Relaxed surfaces of Sr2In2S3 (I213)

Miller indices refer to the conventional cell with roughly a = 9.1 Å. A slab's termination, or an adsorbate's site, needn't be the most stable one. Unless it was free, the lattice is the bulk crystal's, which may come from another functional.

A (211) slab (12 In, 18 S and 12 Sr atoms), relaxed in r2SCAN+rVV10 with the first 14 atoms held:
42
Lattice="7.8626 0 0 0 12.8396 0 0 0 25.7037" pbc="T T F"
In 1.066 10.229 11.406
Sr 5.053 9.168 11.486
In 2.044 3.21 11.752
Sr 5.807 3.21 11.752
S 4.944 6.055 11.963
S 0.298 1.24 12.468
S 7.565 8.389 12.889
S 0.298 4.815 13.1
Sr 2.432 6.882 13.339
In 6.308 12.241 13.26
S 2.918 9.994 13.395
Sr 2.432 0 14.139
S 4.944 1.605 14.111
In 6.308 6.42 14.297
In 6.066 3.917 7.745
S 1.966 0.105 8.198
In 7.208 9.653 8.194
Sr 2.757 10.181 8.217
Sr 2.638 2.88 8.258
S 5.877 7.555 8.678
S 5.272 11.092 9.231
S 5.071 1.887 9.304
S 0.173 3.73 9.485
In 3.916 5.979 9.493
Sr 7.442 0.232 9.788
S 2.357 8.024 10.172
In 3.504 0.048 10.505
Sr 7.716 6.442 10.608
Sr 7.641 2.68 15.173
In 3.797 3.833 15.23
In 4.634 9.564 15.57
S 7.438 12.387 15.646
Sr 0.675 9.575 15.771
S 2.837 7.546 16.126
S 2.267 2.06 16.425
S 3.074 11.353 16.746
Sr 4.921 0.746 16.994
S 5.701 3.557 17.139
Sr 5.07 6.305 17.529
In 1.132 0.062 17.948
S 7.318 7.984 17.862
In 1.521 6.669 18.4

A (100) slab (12 In, 18 S and 12 Sr atoms), relaxed in r2SCAN+rVV10:
42
Lattice="9.079 0 0 0 9.079 0 0 0 29.0184" pbc="T T F"
S 6.299 4.23 8.045
S 0.214 2.118 8.233
In 6.407 1.819 8.351
In 2.606 2.7 8.546
Sr 8.657 4.773 9.597
S 2.107 6.551 9.669
S 6.802 7.209 9.949
Sr 0.05 8.836 9.87
Sr 4.792 4.962 10.301
Sr 4.257 8.668 10.321
S 4.572 2.245 11.683
In 1.907 2.754 11.847
In 7.206 1.935 11.851
S 1.781 0.099 12.231
S 7.315 4.553 12.3
In 1.752 6.412 12.363
In 7.195 7.237 12.57
S 4.45 6.828 12.718
Sr 4.237 0.301 14.217
Sr 4.867 4.274 14.174
S 6.809 1.766 14.509
S 2.27 2.838 14.509
Sr 0.303 0.301 14.801
Sr 8.751 4.274 14.845
S 0.09 6.828 16.3
In 6.423 7.237 16.449
S 6.303 4.553 16.718
In 2.787 6.412 16.655
S 2.759 0.099 16.787
In 6.413 1.935 17.168
In 2.632 2.754 17.172
S 9.046 2.245 17.336
Sr 8.826 4.962 18.718
Sr 0.283 8.668 18.698
S 6.817 7.209 19.07
Sr 4.489 8.836 19.148
S 2.433 6.551 19.349
Sr 4.961 4.773 19.421
In 1.934 2.7 20.473
In 7.212 1.819 20.667
S 4.325 2.118 20.786
S 7.32 4.23 20.973

A (211) slab (24 In, 36 S and 24 Sr atoms), relaxed in r2SCAN+rVV10 with the first 32 atoms held:
84
Lattice="7.8626 0 0 0 25.6792 0 0 0 26.5986" pbc="T T F"
In 1.066 10.229 11.406
In 1.066 23.068 11.406
Sr 5.053 9.168 11.486
Sr 5.053 22.007 11.486
In 2.044 3.21 11.752
Sr 5.807 3.21 11.752
In 2.044 16.049 11.752
Sr 5.807 16.049 11.752
S 4.944 6.055 11.963
S 4.944 18.895 11.963
S 0.298 1.24 12.468
S 0.298 14.08 12.468
S 7.565 8.389 12.889
S 7.565 21.229 12.889
S 0.298 4.815 13.1
S 0.298 17.654 13.1
Sr 2.432 6.882 13.339
In 6.308 12.241 13.26
Sr 2.432 19.721 13.339
In 6.308 25.08 13.26
S 2.918 9.994 13.395
S 2.918 22.834 13.395
Sr 2.432 0 14.139
S 4.944 1.605 14.111
Sr 2.432 12.84 14.139
S 4.944 14.445 14.111
In 6.308 6.42 14.297
In 6.308 19.259 14.297
In 3.687 3.809 15.113
In 3.687 16.648 15.113
Sr 7.674 2.748 15.192
Sr 7.674 15.588 15.192
In 6.682 23.196 7.254
In 6.133 3.882 7.8
S 1.082 24.113 7.963
S 2.143 12.88 8.146
Sr 3.442 22.506 8.103
Sr 3.034 10.121 8.25
Sr 2.753 15.702 8.18
In 7.364 9.717 8.286
S 5.795 7.782 8.791
S 5.766 20.671 8.814
S 5.074 1.949 9.262
S 5.107 14.814 9.338
In 3.866 5.904 9.385
S 5.453 11.21 9.379
In 3.963 18.877 9.37
Sr 7.652 0.467 9.631
S 5.278 24.171 9.613
S 0.258 3.621 9.692
Sr 7.576 13.312 9.651
S 0.424 16.424 9.663
In 3.43 0.244 10.197
S 2.323 8.072 10.267
S 2.316 20.869 10.329
Sr 7.687 19.231 10.447
Sr 7.696 6.39 10.525
In 3.628 12.968 10.46
Sr 0.31 22.481 15.356
In 4.662 22.476 15.373
In 4.558 9.535 15.492
Sr 0.62 9.575 15.456
S 7.364 12.332 15.812
S 7.474 25.282 15.86
S 2.844 7.509 16.226
S 2.721 20.563 16.422
S 2.228 14.831 16.465
S 2.243 1.996 16.559
S 2.931 11.238 16.825
In 0.713 18.849 16.904
S 3.242 24.168 16.857
Sr 4.951 0.921 16.988
Sr 4.85 13.628 17.01
S 5.679 3.735 17.096
S 5.613 16.432 17.153
Sr 5.171 19.197 17.306
Sr 5.391 6.595 17.431
In 1.186 0.057 17.964
In 1.091 12.865 17.976
S 7.368 21.044 18.004
S 7.605 8.629 18.098
In 6.334 10.82 18.389
In 2.461 8.879 18.593
Sr 1.952 22.328 18.579

A (111) slab (16 In, 24 S and 16 Sr atoms), relaxed in r2SCAN+rVV10 with the first 28 atoms held:
56
Lattice="12.8396 0 0 6.4198 11.1194 0 0 0 26.8617" pbc="T T F"
In 0 0 11.299
S 11.599 4.844 11.578
S 15.685 7.623 11.578
S 11.235 9.772 11.578
Sr 3.672 1.587 11.687
Sr 9.63 2.386 11.687
Sr 5.958 7.146 11.687
S 6.784 1.643 12.173
S 4.45 4.423 12.173
S 8.025 5.054 12.173
Sr 12.84 7.413 12.441
In 13.439 3.361 12.942
In 9.031 8.92 12.942
In 16.049 9.958 12.942
In 6.42 3.706 13.92
S 2.845 0.21 14.199
S 11.235 2.359 14.199
S 5.179 8.55 14.199
Sr 10.091 5.293 14.308
Sr 16.049 6.093 14.308
Sr 12.378 10.853 14.308
S 13.204 5.349 14.794
S 10.87 8.129 14.794
S 14.445 8.76 14.794
Sr 0 0 15.062
In 9.031 1.507 15.563
In 3.21 2.545 15.563
In 7.019 7.067 15.563
In 8.905 1.318 7.819
In 3.109 2.748 7.819
In 7.245 7.053 7.819
S 5.052 1.287 8.868
S 9.199 3.732 8.868
S 5.008 6.101 8.868
Sr 12.393 3.273 9.257
Sr 16.648 9.096 9.257
Sr 9.478 9.87 9.257
S 10.9 0.79 9.574
S 1.654 1.284 9.574
S 6.705 9.045 9.574
Sr 6.42 3.706 9.959
In 15.63 5.247 10.232
In 9.568 6.08 10.232
In 13.321 10.912 10.232
In 12.84 7.413 16.515
S 5.266 1.124 16.792
S 9.233 3.999 16.792
S 4.76 5.996 16.792
Sr 12.015 3.257 16.907
Sr 16.851 8.777 16.907
Sr 9.653 10.205 16.907
Sr 6.42 3.706 17.218
S 10.747 0.501 17.268
S 1.48 1.562 17.268
S 7.032 9.056 17.268
In 0 0 19.03

A (110) slab (16 In, 24 S and 16 Sr atoms), relaxed in r2SCAN+rVV10 with the first 22 atoms held:
56
Lattice="7.8626 0 0 -2.6209 14.8259 0 0 0 28.2396" pbc="T T F"
Sr -0.189 5.826 12.053
Sr 2.432 13.239 12.053
Sr 3.186 1.853 12.515
In 7.286 1.853 12.515
In 2.044 9.266 12.515
Sr 5.807 9.266 12.515
S 5.539 3.917 12.879
S 0.298 11.33 12.879
In 3.687 5.906 13.114
In -1.555 13.318 13.114
S 5.539 0.506 14.12
S 0.298 7.919 14.12
In 1.066 4.052 15.126
In 3.687 11.465 15.126
S 2.323 1.643 15.36
S 4.944 9.056 15.36
Sr 5.053 3.173 15.725
In 6.308 6.721 15.725
Sr -0.189 10.586 15.725
In 1.066 14.134 15.725
Sr 7.674 0.267 16.187
Sr 2.432 7.68 16.187
S 3.186 4.332 7.728
In 3.638 0.187 8.604
In 6.347 7.646 8.662
In 1.301 3.108 8.855
S 2.335 12.576 9.013
S -0.318 5.278 9.062
Sr 2.341 6.609 9.219
In 3.515 10.269 9.434
Sr 5.066 14.606 9.477
Sr 5.049 4.04 9.843
Sr -0.141 11.411 9.958
S 5.429 1.14 10.476
S 0.406 8.594 10.503
S 4.896 6.991 10.918
S -0.287 14.302 10.991
S 5.02 11.888 11.063
S 2.299 4.41 11.353
S 2.905 4.873 16.91
S 5.553 12.144 17.2
S -0.341 3.186 17.314
S 2.331 10.706 17.29
S 4.901 0.706 17.727
S -0.291 8.151 17.721
Sr 5.021 9.4 18.275
Sr 2.34 2.211 18.414
In -0.376 13.146 18.801
Sr 3.214 13.109 18.852
Sr 0.663 5.58 18.979
S 0.4 0.079 19.227
S 2.978 7.668 19.228
In 4.404 5.309 19.509
In 1.162 9.576 19.557
In 6.424 2.221 19.66
S 2.459 4.045 20.548

A (301) slab (16 In, 24 S and 16 Sr atoms), relaxed in r2SCAN+rVV10 with the first 22 atoms held:
56
Lattice="9.079 0 0 4.5395 14.3551 0 0 0 27.6264" pbc="T T F"
S 6.294 0.718 11.495
In 2.693 2.603 11.677
S 9.079 3.034 11.724
S 11.349 8.384 11.658
Sr 4.866 9.842 11.8
In 6.386 3.407 11.945
Sr 8.752 9.636 12.42
S 2.785 5.024 12.931
Sr 8.752 0.413 13.442
In 6.386 6.642 13.916
Sr 4.866 0.207 14.062
S 9.079 7.015 14.138
S 2.27 1.664 14.203
In 2.693 7.445 14.184
S 6.294 9.331 14.366
S 6.809 2.642 14.529
In 11.772 11.216 14.548
S 9.079 11.647 14.595
Sr 9.405 4.1 14.671
In 6.386 12.02 14.816
Sr 4.213 3.893 15.291
S 11.864 13.637 15.802
Sr 9.108 11.649 8.221
In 2.173 3.692 8.318
S 11.411 13.487 8.257
S 4.707 3.96 8.447
S 6.98 13.806 8.393
Sr 4.841 11.784 8.502
In 7.139 8.355 8.708
S 10.708 6.181 8.776
S 4.466 8.97 8.848
In 10.937 8.792 8.945
Sr 4.682 1.236 9.095
Sr 8.974 1.053 9.514
S 7.272 10.772 10.222
Sr 4.236 6.162 10.28
In 11.024 12.539 10.873
In 7.293 13.27 11.132
S 4.593 12.859 11.232
Sr 9.455 5.958 11.321
S 6.831 7.378 11.256
Sr 9 9.021 16.329
In 1.905 1.213 16.936
Sr 4.913 8.734 16.918
S 4.505 1.109 16.984
S 1.703 3.795 17.107
In 7.114 1.857 17.157
In 7.17 5.438 17.3
S 11.614 10.532 17.348
Sr 9.502 12.665 17.341
S 4.605 5.904 17.367
In 2.024 6.3 17.511
S 6.907 11.223 17.563
Sr 4.545 12.792 17.768
S 7.396 7.825 18.407
In 7.571 9.864 19.925

A (310) slab (16 In, 24 S and 16 Sr atoms), relaxed in r2SCAN+rVV10 with the first 23 atoms held:
56
Lattice="9.079 0 0 -4.5395 14.3551 0 0 0 26.4342" pbc="T T F"
Sr 4.866 5.329 11.045
Sr -0.327 5.949 11.252
In 1.846 13.187 11.375
S 6.294 7.895 11.557
In 1.846 2.603 11.739
Sr -0.327 9.842 11.861
S 4.539 2.382 12.111
Sr 4.866 10.462 12.068
In 7.233 2.335 12.542
S 2.27 5.187 12.503
S -1.754 12.202 12.992
In 2.693 7.713 13.442
S 6.809 4.861 13.481
S 0 7.667 13.873
Sr -4.213 13.942 13.916
Sr 4.213 0.207 14.123
In 6.386 7.445 14.246
S 1.754 2.153 14.428
In 1.846 11.216 14.61
Sr 4.213 4.1 14.732
Sr 0.327 4.72 14.939
S 4.539 10.995 14.982
S 2.27 13.8 15.374
In 1.556 3.452 7.313
In 6.238 4.978 7.434
S 1.744 0.642 7.873
S 3.792 4.259 8.417
Sr 0.374 11.343 8.452
Sr 4.551 12.494 8.456
S 1.911 13.912 8.496
In -2.524 8.186 8.88
Sr 4.306 1.516 9.183
S 0.194 8.235 9.328
Sr 8.577 1.509 9.433
S -2.287 10.905 9.443
S 7.198 3.96 9.803
In 2.759 8.03 9.87
S 2.561 10.717 10.172
In -1.777 13.356 10.703
S 4.582 13.486 11.119
In -1.88 10.91 15.628
S 2.672 6.415 15.874
S -2.252 13.498 16.526
S 4.681 1.971 16.595
Sr 4.113 8.745 16.742
Sr 0.103 8.42 16.774
In 7.451 1.953 16.864
In 2.049 1.875 17.151
S 1.879 10.659 17.334
Sr 4.182 12.596 17.537
S -0.389 5.679 17.638
In 6.24 6.374 17.826
Sr 0.539 13.566 17.761
S -2.454 9.128 17.949
In 2.097 5.016 18.388
S 7.426 0.356 18.871

A (321) slab (20 In, 30 S and 20 Sr atoms), relaxed in r2SCAN+rVV10 with the first 25 atoms held:
70
Lattice="7.8626 0 0 -2.6209 19.6128 0 0 0 27.4096" pbc="T T F"
In 2.044 0.7 11.566
Sr 5.807 0.7 11.566
S -2.323 18.244 11.897
S 0.298 14.057 12.035
In 3.687 10.376 12.245
S 4.944 3.455 12.31
In 3.687 16.288 12.326
Sr 5.053 6.601 12.43
In 1.066 7.658 12.553
S 0.298 2.022 13.193
Sr -0.189 16.71 13.303
S 2.323 18.291 13.579
S -0.298 5.572 13.661
Sr 2.432 4.006 13.818
In 2.044 13.309 13.993
Sr 5.807 13.309 13.993
S 0.298 11.239 14.324
S 2.918 7.052 14.461
In 6.308 3.372 14.672
S 4.944 16.063 14.737
In 6.308 9.284 14.753
Sr 5.053 19.21 14.857
In 3.687 0.654 14.979
S 0.298 14.63 15.619
Sr 2.432 9.706 15.729
In 5.934 1.72 7.846
S 3.369 15.559 8.204
In 1.188 16.886 8.517
Sr 5.012 11.452 8.768
S -0.358 12.715 8.751
S 2.438 19.098 9.044
Sr 5.05 17.803 9.053
In -0.372 7.59 9.259
Sr 3.189 7.747 9.371
S 5.665 5.774 9.525
S 0.163 1.472 9.58
In 3.858 3.637 9.803
S 2.389 10.545 9.8
Sr 2.238 13.652 9.979
In -1.463 14.721 9.99
S 5.63 9.096 10.407
Sr -0.229 4.014 10.948
S 2.309 5.606 11.063
Sr -0.154 11.081 11.315
S 4.834 12.613 11.37
S 4.923 11.257 15.942
S -0.314 18.206 16.006
Sr 2.411 16.635 16.225
In 4.659 6.278 16.413
Sr 0.519 6.217 16.461
S 2.874 4.2 16.691
S 3.021 19.546 17.034
In -1.601 15.968 17.074
S -0.354 8.924 17.153
Sr -0.195 12.063 17.209
In 1.171 2.27 17.59
Sr 5.313 2.751 17.792
In 3.979 13.223 17.912
S 3.097 7.491 18.234
S 2.31 11.103 18.379
S -0.247 4.329 18.635
Sr 4.974 9.807 18.626
Sr 0.393 19.051 18.702
In 4.547 18.326 18.965
In 1.342 14.545 19.2
S 2.328 16.94 19.242
S 5.846 12.408 19.384
Sr 2.35 4.939 19.536
In 1.097 9.016 19.526
S 3.085 2.166 19.59
